Relaxed structures: amorphous SiO2/HfO2 with an oxide layer of 75% Yb and 25% P

Each slab has the added oxide between SiO2 below and HfO2 above. Learned potentials melted, quenched and relaxed it. DFT then relaxed only its middle, for up to 12 steps.

A slab (Hf24O110P2Si24Yb6), relaxed in r2SCAN:
166
Lattice="10.5 0 0 0 10.5 0 0 0 29" pbc="T T F"
O 6.88 1.986 5.08
O 9.453 3.037 5.07
O 0.9 5.006 5.174
O 8.8 5.603 5.295
O 7.811 8.13 5.315
O 8.746 0.333 5.453
O 3.539 5.602 5.472
O 6.226 5.941 5.574
O 4.389 0.881 5.733
Si 8.409 1.913 5.656
Si 9.922 4.499 5.69
O 1.839 7.519 5.684
O 4.967 3.49 5.779
Si 2.026 5.938 5.937
Si 7.684 6.596 5.917
Si 5.539 1.998 6.003
O 10.185 8.838 6.003
O 2.057 10.131 5.985
Si 4.941 5.082 6.09
Si 8.664 9.329 6.064
Si 1.22 8.806 6.427
Si 3.386 0.126 6.774
O 8.416 2.32 7.227
O 10.035 4.465 7.319
O 5.978 1.661 7.549
O 1.813 5.718 7.538
O 7.998 6.759 7.531
O 3.985 9.291 7.46
O 8.048 9.364 7.584
O 4.933 5.23 7.693
O 3.024 1.074 8.018
O 1.264 8.725 8.048
O 1.68 3.224 8.116
Si 0.859 4.606 8.233
O 5.887 7.891 8.242
Si 7.259 2.281 8.343
Si 7.469 8.053 8.383
Si 4.512 8.521 8.761
Si 2.792 2.396 8.909
O 6.744 3.717 8.924
Si 5.243 4.354 9.016
O 10.348 0.319 9.081
O 4.199 3.128 9.095
O 3.571 7.327 9.396
Si 0.779 9.487 9.376
O 7.865 1.403 9.544
O 0.528 4.595 9.836
O 7.811 8.124 9.955
O 4.887 9.498 10.015
O 10.356 8.356 10.063
Si 9.298 0.984 10.155
O 5.007 5.294 10.302
O 2.091 2.392 10.393
O 1.922 9.938 10.42
Si 3.968 6.46 10.743
O 9.975 2.304 10.826
Si 0.773 3.272 10.798
Si 9.006 8.671 10.883
O 8.978 10.28 11.216
O 2.696 5.805 11.528
Si 4.963 9.095 11.611
O 4.668 7.487 11.755
Si 2.119 10.059 12.051
O 1.038 3.897 12.309
O 9.187 7.914 12.291
O 6.346 9.368 12.316
O 3.701 9.844 12.329
O 1.608 0.903 12.74
O 1.27 8.81 12.677
Si 1.858 5.301 12.824
O 0.708 6.381 13.234
Si 0.07 7.895 13.198
O 6.127 4.788 13.909
Yb 2.149 2.424 13.978
O 2.7 4.667 14.042
O 6.353 0.866 14.143
Yb 7.379 9.358 14.075
O 4.275 2.461 14.152
O 7.186 7.183 14.15
O 9.921 8.456 14.58
P 7.008 5.762 14.659
P 5.121 1.329 14.843
O 8.48 5.286 14.948
O 4.095 0.221 15.097
Yb 4.654 4.217 15.594
O 1.115 2.398 15.803
Yb 9.815 3.775 15.948
O 8.412 2.272 16.042
Yb 9.453 7.042 16.023
O 6.452 9.081 15.978
O 5.501 2.149 16.132
O 0.505 5.659 16.103
O 6.26 5.784 16.05
Yb 4.366 9.04 16.335
O 3.151 4.482 17.208
Hf 7.189 2.391 17.477
O 2.747 7.668 17.514
O 2.588 0.245 17.612
O 8.307 4.352 17.581
O 8.04 7.405 17.669
O 5.096 10.351 17.748
O 0.066 0.3 17.847
Hf 1.331 1.917 17.815
O 5.697 4.003 17.801
Hf 1.603 5.703 17.818
O 0.161 7.636 17.751
O 7.68 0.46 17.921
O 0.431 3.835 17.898
O 5.407 7.488 17.87
Hf 6.777 5.771 18.147
Hf 6.784 9.172 18.111
Hf 1.454 9.195 18.263
O 2.939 2.325 19.001
Hf 4.191 3.949 19.188
Hf 4.081 0.518 19.296
Hf 9.213 0.531 19.339
O 8.261 2.393 19.291
Hf 9.459 4.038 19.332
O 2.995 5.713 19.411
Hf 4.066 7.451 19.37
Hf 9.373 7.453 19.366
O 8.278 9.16 19.532
O 8.221 5.745 19.637
O 0.3 5.762 19.62
O 2.958 9.191 19.624
O 0.239 2.096 19.721
O 5.346 2.139 19.722
O 5.499 5.702 19.756
O 0.252 9.146 19.845
O 5.546 9.162 19.833
O 4.334 0.442 21.417
O 9.583 0.439 21.413
O 4.333 3.939 21.417
O 9.582 3.935 21.409
O 4.333 7.439 21.416
O 9.581 7.438 21.409
O 1.614 0.438 21.608
O 6.863 0.444 21.611
O 1.613 3.941 21.604
O 6.862 3.942 21.61
O 1.612 7.439 21.609
O 6.862 7.443 21.616
Hf 0.498 2.189 21.89
Hf 5.748 2.192 21.9
Hf 0.5 5.688 21.891
Hf 5.75 5.692 21.901
Hf 0.5 9.189 21.892
Hf 5.751 9.193 21.899
Hf 3.086 0.439 23
Hf 8.337 0.441 23
Hf 3.084 3.939 23
Hf 8.338 3.939 22.998
Hf 3.087 7.438 23.001
Hf 8.34 7.439 23
O 1.941 2.192 23.416
O 4.384 2.189 23.377
O 7.192 2.193 23.424
O 9.636 2.19 23.369
O 1.941 5.689 23.421
O 4.384 5.691 23.375
O 7.194 5.69 23.427
O 9.636 5.687 23.366
O 1.942 9.19 23.422
O 4.384 9.189 23.372
O 7.194 9.195 23.426
O 9.636 9.184 23.368

A slab (Hf24O110P2Si24Yb6), relaxed in r2SCAN:
166
Lattice="10.5 0 0 0 10.5 0 0 0 30" pbc="T T F"
O 8.882 0.385 5.325
O 0.942 1.291 5.418
O 0.524 9.231 5.547
O 6.196 0.616 5.637
O 3.593 0.827 5.552
O 0.556 6.672 5.779
Si 10.387 0.167 5.905
O 7.774 2.646 6.118
O 2.601 3.229 6.06
Si 7.65 1.052 6.17
Si 2.325 1.642 6.161
O 9.667 4.363 6.276
O 2.803 8.039 6.284
Si 1.197 8.036 6.4
Si 4.857 0.524 6.535
O 7.023 5.058 6.54
O 5.389 7.23 6.467
Si 0.125 5.529 6.845
Si 8.195 3.984 6.897
O 4.294 5.002 6.872
Si 5.708 5.776 7.128
Si 4.173 8.086 7.144
O 4.696 9.592 7.237
Si 2.924 4.26 7.275
O 10.269 0.291 7.515
O 1.544 5.079 7.505
O 7.701 0.554 7.722
O 2.305 1.253 7.764
O 4.858 1.587 7.793
O 9.619 6.216 7.939
O 0.794 8.129 7.997
O 8.791 8.791 8.419
Si 8.999 10.402 8.425
O 8.339 3.732 8.493
O 3.883 7.493 8.638
Si 3.509 1.893 8.671
O 3.242 3.494 8.68
O 5.988 5.991 8.716
Si 9.894 7.629 8.676
Si 5.079 6.973 9.654
O 9.352 0.51 9.872
Si 8.684 3.785 10.039
O 3.347 1.253 10.155
O 10.229 3.342 10.182
O 9.968 7.416 10.255
O 6.027 8.138 10.259
O 6.959 10.491 10.591
O 7.815 2.504 10.699
Si 8.22 0.929 10.93
O 8.29 5.018 11.02
O 4.512 6.269 10.989
Si 6.489 9.173 11.395
Si 2.503 1 11.538
O 1.805 10.02 11.618
Si 0.355 3.384 11.688
O 1.113 4.843 11.654
O 1.415 2.163 11.808
Yb 9.122 6.827 11.945
O 1.759 7.323 12.194
O 7.731 8.552 12.304
O 8.724 0.71 12.438
O 5.289 9.694 12.362
Si 4.755 5.926 12.556
Si 1.839 5.793 12.725
Si 1.488 8.859 12.742
O 3.552 1.145 12.771
Yb 7.483 3.361 12.769
O 9.706 3.382 12.805
O 6.021 4.959 12.811
O 6.148 1.751 12.857
O 3.336 5.285 13.009
Si 5.051 0.655 13.12
O 10.361 8.791 13.072
O 5.106 7.093 13.673
Hf 8.809 9.827 13.835
O 2.41 9.116 14.014
O 0.965 5.628 14.073
O 8.883 6.172 14.295
O 5.078 0.127 14.688
O 7.369 3.865 14.825
Yb 6.562 5.752 14.855
Yb 4.128 8.561 14.94
O 8.18 0.824 15.119
Si 10.207 5.45 15.059
O 7.542 8.789 15.113
O 10.203 3.901 15.638
O 0.972 0.836 15.847
O 3.024 4.371 15.8
O 3.151 6.918 15.826
O 10.035 9.367 15.808
Yb 1.573 2.875 15.983
Hf 6.538 0.089 16.087
Yb 8.357 2.748 16.159
O 10.388 6.414 16.349
Hf 8.849 7.641 16.282
P 3.479 5.625 16.527
O 5.051 5.545 16.602
O 6.209 1.988 16.709
O 7.49 6.239 16.713
P 0.262 10.364 16.774
O 5.267 9.204 16.919
O 9.705 0.621 17.621
O 1.187 9.585 17.738
O 1.757 2.551 17.942
O 2.847 5.652 17.923
O 8.033 3.761 18.028
O 8.613 8.28 18.067
O 7.124 0.184 18.169
Hf 6.406 5.614 18.304
Hf 5.88 2.131 18.673
Hf 5.695 9.286 18.906
O 5.447 4.011 18.957
O 5.733 7.293 19.002
O 4.758 0.59 19.266
Hf 8.721 0.434 19.551
Hf 8.967 3.83 19.75
O 0.352 4.459 19.726
Hf 1.969 5.796 19.707
Hf 1.508 2.491 19.813
O 0.44 7.2 19.771
Hf 1.536 9.158 19.76
O 9.983 2.041 19.858
O 7.904 5.791 19.874
O 2.963 7.671 19.878
Hf 9.026 7.678 19.851
O 2.228 0.533 20.076
O 7.393 2.139 20.057
O 2.88 4.007 20.092
O 10.067 9.534 20.052
O 7.418 9.241 20.15
O 4.934 9.256 21.095
O 4.92 2.289 21.256
O 4.944 5.78 21.292
Hf 3.808 0.565 21.634
O 8.39 0.517 21.711
O 8.339 3.997 21.703
O 2.471 2.281 21.848
Hf 3.972 4.021 21.818
O 2.455 5.879 21.789
Hf 3.94 7.533 21.799
O 8.338 7.505 21.766
O 2.442 9.221 21.813
Hf 6.863 2.278 22.092
Hf 6.862 5.782 22.091
Hf 6.863 9.279 22.095
O 5.972 0.529 22.717
O 10.448 2.269 22.748
O 5.974 4.03 22.71
O 5.972 7.529 22.718
O 10.447 5.775 22.751
O 10.446 9.273 22.76
Hf 9.384 0.527 23.464
Hf 9.386 4.028 23.451
Hf 9.384 7.528 23.46
O 3.025 0.525 23.637
O 3.027 4.029 23.636
O 3.029 7.528 23.648
Hf 1.698 2.274 23.684
Hf 1.699 5.776 23.686
Hf 1.699 9.273 23.69
O 8.17 2.277 23.811
O 8.168 5.771 23.807
O 8.168 9.273 23.817
O 0.659 0.528 24.533
O 0.659 4.022 24.524
O 0.658 7.522 24.532

A slab (Hf24O110P2Si24Yb6), relaxed in r2SCAN:
166
Lattice="10.5 0 0 0 10.5 0 0 0 29" pbc="T T F"
O 8.595 2.858 5.04
O 0.786 3.398 5.216
O 10.207 0.818 5.304
O 5.875 2.416 5.361
O 2.65 5.409 5.378
O 3.262 2.797 5.514
Si 10.053 2.413 5.642
O 3.583 8.041 5.588
O 1.741 9.798 5.58
O 4.184 0.282 5.8
Si 7.246 3.088 5.941
Si 2.167 3.931 5.919
Si 4.482 1.883 6.045
O 9.866 8.601 5.998
Si 0.245 10.005 6.114
O 7.181 4.684 6.223
O 5.073 6.066 6.152
Si 3.532 6.531 6.192
O 7.477 7.368 6.189
Si 3.209 9.513 6.175
Si 6.567 6.095 6.726
Si 8.673 8.107 7.022
O 7.49 2.323 7.35
O 10.048 2.59 7.252
O 4.572 2.184 7.634
O 2.063 4.099 7.553
O 2.935 6.519 7.712
O 0.291 10.341 7.704
O 3.147 9.309 7.778
O 8.343 9.506 7.817
Si 8.811 2.454 8.272
O 6.499 6.269 8.347
O 8.938 7.068 8.291
Si 2.335 5.307 8.624
Si 9.527 10.202 8.714
O 2.7 1.435 8.892
O 0.704 5.516 8.854
O 8.288 3.877 9.044
Si 3.157 10.389 9.084
O 8.982 1.18 9.204
Si 4.309 2.112 9.192
Si 6.77 4.647 9.24
O 5.626 3.492 9.299
Si 10.169 6.621 9.355
O 4.71 0.45 9.678
O 0.8 7.667 9.903
O 3.046 4.871 9.996
O 9.948 9.678 10.146
O 2.275 9.721 10.275
O 6.874 5.262 10.746
O 9.383 6.166 10.68
Si 0.848 9.06 10.705
O 3.971 2.562 10.802
Si 2.908 3.752 11.192
O 1.417 3.284 11.475
Si 8.116 5.839 11.582
O 4.813 7.829 11.798
Yb 5.542 1.087 11.86
O 6.654 9.79 11.928
O 7.571 7.234 12.273
Si 6.364 8.303 12.345
O 0.63 9.135 12.284
O 3.527 4.331 12.577
O 8.625 4.792 12.724
Yb 0.085 3.124 13.025
O 4.222 1.054 13.348
Si 4.229 7.909 13.31
O 6.994 1.823 13.38
Si 4.231 4.957 13.84
O 3.059 8.908 13.835
O 0.861 1.154 13.872
O 5.8 4.984 13.862
O 3.562 6.506 13.945
O 5.745 8.18 13.93
Yb 10.387 9.744 14.038
O 0.648 4.726 14.128
O 0.474 7.484 14.494
Yb 2.752 0.615 14.56
P 7.877 1.641 14.593
O 8.925 2.792 14.558
Yb 7.722 4.673 14.588
O 8.57 0.295 14.69
Si 0.142 5.938 15.031
O 3.726 4.224 15.237
Hf 2.296 7.729 15.412
O 9.158 5.822 15.606
O 7.056 2.067 15.897
O 4.269 7.991 15.939
O 1.574 9.527 15.892
O 1.373 6.018 16.209
O 6.333 6.432 16.234
O 6.552 9.043 16.338
P 5.68 7.816 16.354
O 2.801 2.082 16.558
Si 3.665 3.48 16.621
O 5.037 3.491 17.56
O 2.774 4.286 17.797
O 2.674 7.595 17.84
O 8.1 0.569 17.909
Hf 6.895 2.261 17.903
O 7.714 4.2 17.905
O 5.533 0.66 18.04
O 0.398 0.836 17.992
O 0.201 4.156 18.034
O 0.143 7.599 18.05
O 5.425 7.718 18.03
Yb 1.342 9.368 18.051
Hf 1.375 2.533 18.208
O 7.929 7.727 18.151
Hf 1.421 5.978 18.262
Hf 6.934 5.999 18.267
Hf 6.889 9.517 18.354
O 3.075 9.64 19.31
O 2.982 2.298 19.431
Hf 3.964 7.757 19.435
Hf 9.444 0.679 19.491
O 8.262 2.392 19.55
Hf 4.164 4.132 19.497
Hf 9.293 4.148 19.5
Hf 4.302 0.722 19.572
Hf 9.378 7.709 19.562
O 5.55 5.703 19.742
O 3.015 5.917 19.686
O 8.286 5.895 19.767
O 8.278 9.498 19.85
O 0.28 2.462 19.981
O 5.514 2.512 19.951
O 0.275 5.902 19.987
O 0.259 9.443 19.965
O 5.518 9.407 19.977
O 4.369 0.672 21.606
O 9.62 0.678 21.6
O 4.365 4.176 21.604
O 9.614 4.178 21.601
O 4.368 7.676 21.607
O 9.617 7.669 21.604
O 1.645 0.671 21.802
O 6.897 0.672 21.793
O 1.643 4.172 21.807
O 6.892 4.172 21.794
O 1.645 7.666 21.805
O 6.894 7.673 21.795
Hf 0.53 2.421 22.088
Hf 5.779 2.421 22.085
Hf 0.528 5.919 22.094
Hf 5.778 5.922 22.084
Hf 0.532 9.419 22.087
Hf 5.778 9.423 22.088
Hf 3.116 0.669 23.192
Hf 8.366 0.672 23.184
Hf 3.117 4.17 23.193
Hf 8.363 4.171 23.185
Hf 3.116 7.668 23.194
Hf 8.364 7.671 23.186
O 1.967 2.42 23.618
O 4.409 2.421 23.558
O 7.216 2.422 23.611
O 9.657 2.424 23.557
O 1.969 5.919 23.625
O 4.412 5.922 23.561
O 7.216 5.922 23.61
O 9.658 5.921 23.565
O 1.967 9.418 23.617
O 4.41 9.424 23.564
O 7.217 9.422 23.612
O 9.658 9.425 23.554

A slab (Hf24O110P2Si24Yb6), relaxed in r2SCAN:
166
Lattice="10.5 0 0 0 10.5 0 0 0 29" pbc="T T F"
O 2.804 2.815 5.081
O 8.186 3.61 5.062
O 5.684 2.677 5.228
O 4.209 0.537 5.292
O 9.304 6.249 5.319
O 7.726 0.898 5.446
O 0.268 4.088 5.402
O 0.856 7.983 5.504
Si 4.201 2.12 5.654
Si 7.235 2.443 5.737
Si 9.264 4.665 5.736
O 8.827 8.846 5.745
O 6.186 9.282 5.725
O 3.549 8.567 5.812
Si 1.425 3.113 5.973
Si 9.853 7.605 6.055
Si 4.667 9.713 6.113
Si 7.643 9.903 6.138
O 0.707 1.694 6.367
Si 2.077 8.446 6.487
O 1.689 9.894 7.092
O 4.124 2.274 7.26
O 8.797 4.752 7.29
O 7.365 2.613 7.359
O 1.978 3.761 7.358
Si 0.971 0.713 7.649
O 2.145 7.383 7.72
O 10.065 7.369 7.681
O 4.688 10.034 7.701
O 7.71 10.076 7.748
Si 2.926 2.761 8.227
Si 7.881 3.848 8.277
O 10.11 0.345 8.412
O 1.993 1.491 8.657
Si 0.854 7.152 8.684
O 6.712 4.721 8.993
Si 8.734 10.205 8.981
Si 4.898 9.7 9.238
O 5.87 8.389 9.313
O 0.967 5.715 9.421
O 8.573 8.659 9.535
O 8.771 3.3 9.558
O 3.497 3.455 9.561
O 0.775 8.301 9.812
O 5.632 0.443 9.971
O 3.506 9.477 10.023
O 8.18 0.653 10.172
Si 7.185 8.212 10.243
Si 6.576 5.223 10.539
O 7.184 6.699 10.738
O 5.015 5.124 10.946
Si 3.788 4.07 11.018
Si 0.959 5.394 11.006
Si 6.835 0.349 11.063
Si 8.921 3.506 11.191
O 10.31 4.358 11.39
Si 0.671 8.31 11.43
O 2.406 4.805 11.541
O 7.01 9.242 11.508
O 7.553 4.399 11.559
Si 3.353 9.666 11.645
O 3.159 0.785 11.947
O 0.658 6.73 11.86
O 9.82 9.056 11.901
O 4.282 2.966 12.117
O 1.94 9.029 12.054
O 6.511 1.141 12.364
O 8.982 2.451 12.37
O 4.563 9.044 12.42
P 3.51 1.874 12.989
O 2.278 2.592 13.45
Si 9.255 8.956 13.426
O 8.14 7.768 13.546
Yb 6.068 8.72 13.783
Yb 7.651 1.934 13.894
O 4.388 1.292 14.076
O 8.486 10.22 14.06
Yb 1.639 4.533 14.249
Yb 7.969 5.814 14.332
O 0.101 8.68 14.284
O 5.669 6.648 14.358
O 2.178 6.62 14.516
O 10.158 5.714 14.775
O 7.082 3.899 14.912
O 4.189 8.744 15.151
Hf 4.004 6.687 15.466
Hf 0.523 7.302 15.546
O 3.379 4.649 15.634
O 6.405 10.205 15.591
O 8.492 1.579 15.798
O 1.09 3.352 15.827
Hf 4.44 0.014 15.932
Hf 8.384 10.183 16.32
O 7.755 6.129 16.368
O 3.111 1.428 16.475
O 9.353 8.337 16.683
Hf 6.604 4.517 16.756
O 2.306 7.645 16.793
Yb 10.016 2.515 16.878
Hf 2.789 3.217 17.008
O 5.105 6.127 17.19
O 10.225 0.354 17.326
O 5.142 3.247 17.468
O 8.435 3.78 17.603
O 4.38 9.855 17.79
O 0.484 6.586 17.962
Yb 8.703 6.821 18.163
P 1.867 7.217 18.22
O 0.864 3.215 18.345
O 7.704 10.335 18.253
O 2.931 6.343 18.818
O 7.002 5.235 18.86
O 3.125 2.904 19.036
O 6.843 7.706 19.037
O 1.692 8.563 19.028
Hf 0.065 10.099 19.063
Si 8.059 3.962 19.222
Hf 5.147 6.428 19.168
O 1.848 0.562 19.415
Hf 5.13 2.837 19.428
O 7.108 2.694 19.501
Hf 3.506 9.87 19.481
O 9.271 8.602 19.783
Hf 7.354 9.374 19.824
Hf 1.413 2.445 19.971
O 9.322 4.531 20.027
O 4.627 0.955 20.11
O 10.034 1.192 20.106
O 4.758 4.69 20.116
O 4.506 8.208 20.087
O 2.98 2.873 21.719
O 8.231 2.881 21.722
O 2.985 6.378 21.718
O 8.233 6.377 21.724
O 2.983 9.884 21.722
O 8.235 9.877 21.723
O 0.258 2.878 21.919
O 5.509 2.876 21.916
O 0.261 6.376 21.912
O 5.511 6.379 21.92
O 0.261 9.877 21.92
O 5.513 9.878 21.913
Hf 4.394 1.126 22.206
Hf 9.646 1.127 22.206
Hf 4.398 4.627 22.202
Hf 9.645 4.627 22.207
Hf 4.399 8.129 22.204
Hf 9.647 8.126 22.207
Hf 1.732 2.876 23.306
Hf 6.979 2.876 23.306
Hf 1.733 6.375 23.302
Hf 6.983 6.376 23.309
Hf 1.733 9.877 23.308
Hf 6.982 9.877 23.306
O 0.584 1.128 23.734
O 3.026 1.129 23.682
O 5.833 1.126 23.733
O 8.274 1.129 23.677
O 0.586 4.63 23.732
O 3.027 4.626 23.672
O 5.835 4.627 23.731
O 8.276 4.629 23.682
O 0.586 8.124 23.733
O 3.027 8.129 23.674
O 5.836 8.131 23.734
O 8.277 8.127 23.68

A slab (Hf24O110P2Si24Yb6), relaxed in r2SCAN:
166
Lattice="10.5 0 0 0 10.5 0 0 0 29" pbc="T T F"
O 7.322 1.73 5.155
O 6.641 9.567 5.234
O 9.236 10.458 5.263
O 7.495 7.1 5.421
O 0.609 8.67 5.38
O 7.77 4.581 5.473
O 1.306 0.767 5.623
Si 7.697 0.242 5.707
O 10.034 6.24 5.686
O 4.83 7.526 5.822
O 2.22 6.694 5.88
Si 0.179 10.134 5.918
Si 6.352 8.117 5.966
O 3.028 2.708 6.093
Si 7.357 3.101 6.061
Si 8.454 5.959 6.063
O 4.219 4.967 6.183
Si 0.727 7.261 6.18
Si 3.73 6.478 6.447
O 5.844 3.1 6.678
Si 1.938 1.7 6.795
Si 4.263 3.494 6.849
O 8.655 2.882 6.99
O 7.672 0.173 7.341
O 6.643 8.289 7.549
O 0.143 10.117 7.548
O 0.671 2.4 7.596
O 8.443 6.073 7.696
O 0.541 7.594 7.781
O 2.887 0.908 7.882
O 3.634 6.554 8.044
Si 9.725 2.888 8.177
O 3.903 3.24 8.442
Si 7.491 9.409 8.35
Si 0.024 8.908 8.629
O 10.012 4.357 8.812
O 8.926 8.864 8.857
Si 3.444 1.805 9.138
Si 9.119 5.672 9.155
O 9.339 1.897 9.434
Si 3.433 6.94 9.601
O 3.723 8.542 9.607
O 1.047 9.37 9.742
O 4.372 0.643 9.81
O 10.02 6.871 9.832
O 6.846 9.844 9.755
O 1.991 6.707 10.349
O 2.475 2.175 10.358
O 8.229 5.255 10.478
O 4.49 6.105 10.483
Si 3.946 9.792 10.566
Si 9.835 1.881 10.967
Si 0.562 6.866 11.101
O 0.366 3.11 11.319
Si 1.085 9.692 11.314
Si 6.638 10.222 11.317
O 0.176 0.516 11.508
O 6.404 1.233 11.598
O 2.764 4.485 11.602
O 5.176 9.43 11.587
Si 2.004 3.072 11.652
O 2.689 9.907 11.662
Si 4.208 5.228 11.845
O 0.572 8.288 11.949
Si 8.707 5.576 12.049
O 10.362 5.765 12.069
O 8.774 2.016 12.157
O 5.336 4.168 12.162
O 8.146 7.106 12.31
O 7.693 9.462 12.36
Yb 6.796 2.874 12.839
O 4.051 6.372 13.021
O 2.026 2.423 13.116
O 8.169 4.568 13.146
P 7.636 8.184 13.297
Yb 0.011 1.941 13.608
O 6.223 7.867 13.674
Yb 4.505 9.157 13.659
O 5.731 0.069 14.409
O 0.453 0.174 14.509
O 8.53 8.271 14.52
Si 3.653 6.253 14.618
O 2.194 5.667 14.654
O 6.372 2.834 14.979
O 3.81 7.811 15.146
O 10.287 2.97 15.358
O 4.678 5.485 15.619
O 2.481 9.883 15.698
O 8.325 1.002 15.833
Hf 6.365 1.079 15.922
Yb 1.084 4.562 15.892
P 1 10.236 15.86
Yb 6.622 4.747 15.958
O 9.936 5.915 16.132
O 0.175 9.067 16.395
Hf 9.124 7.684 16.509
O 4.768 0.012 16.989
O 0.874 0.869 16.956
Hf 9.456 2.098 17.019
O 7.616 6.395 17.106
Hf 3.656 8.734 17.062
O 2.654 4.238 17.362
O 8.089 3.574 17.576
O 5.485 4.143 17.605
O 2.42 7.209 17.574
O 5.015 7.418 17.729
O 0.199 3.714 17.819
O 6.697 1.039 18.049
Hf 4.028 5.606 17.971
O 8.004 8.818 18.145
Hf 9.391 5.254 18.184
O 10.071 7.191 18.237
O 9.427 0.787 18.629
O 2.935 9.759 18.697
Hf 4.588 0.62 18.913
O 2.864 1.835 19.025
Yb 6.744 7.275 19.006
Hf 1.208 0.447 19.166
Hf 1.784 3.708 19.204
Hf 6.622 3.898 19.21
Hf 1.304 7.224 19.245
Hf 7.743 10.425 19.256
O 7.964 5.406 19.509
O 2.779 5.571 19.526
O 0.321 5.429 19.73
O 5.421 5.513 19.663
O 5.702 9.471 19.675
O 0.524 2.2 19.843
O 5.518 2.241 19.804
O 0.542 9.123 19.757
O 1.612 0.374 21.367
O 6.861 0.374 21.357
O 1.611 3.872 21.364
O 6.859 3.877 21.357
O 1.613 7.378 21.363
O 6.861 7.374 21.355
O 4.333 0.378 21.55
O 4.33 3.875 21.549
O 9.586 0.375 21.557
O 9.585 3.876 21.557
O 4.335 7.376 21.557
O 9.583 7.378 21.552
Hf 0.202 2.126 21.849
Hf 5.45 2.127 21.836
Hf 0.198 5.628 21.842
Hf 5.447 5.625 21.838
Hf 0.202 9.126 21.848
Hf 5.45 9.127 21.837
Hf 2.868 0.375 22.948
Hf 8.114 0.374 22.943
Hf 2.864 3.874 22.947
Hf 8.111 3.875 22.943
Hf 2.864 7.375 22.947
Hf 8.111 7.375 22.942
O 1.569 2.127 23.325
O 6.818 2.128 23.31
O 1.566 5.63 23.315
O 6.813 5.626 23.314
O 1.572 9.124 23.322
O 6.818 9.126 23.311
O 4.013 2.126 23.366
O 9.258 2.125 23.37
O 4.008 5.621 23.367
O 9.256 5.628 23.366
O 4.014 9.128 23.366
O 9.26 9.123 23.37
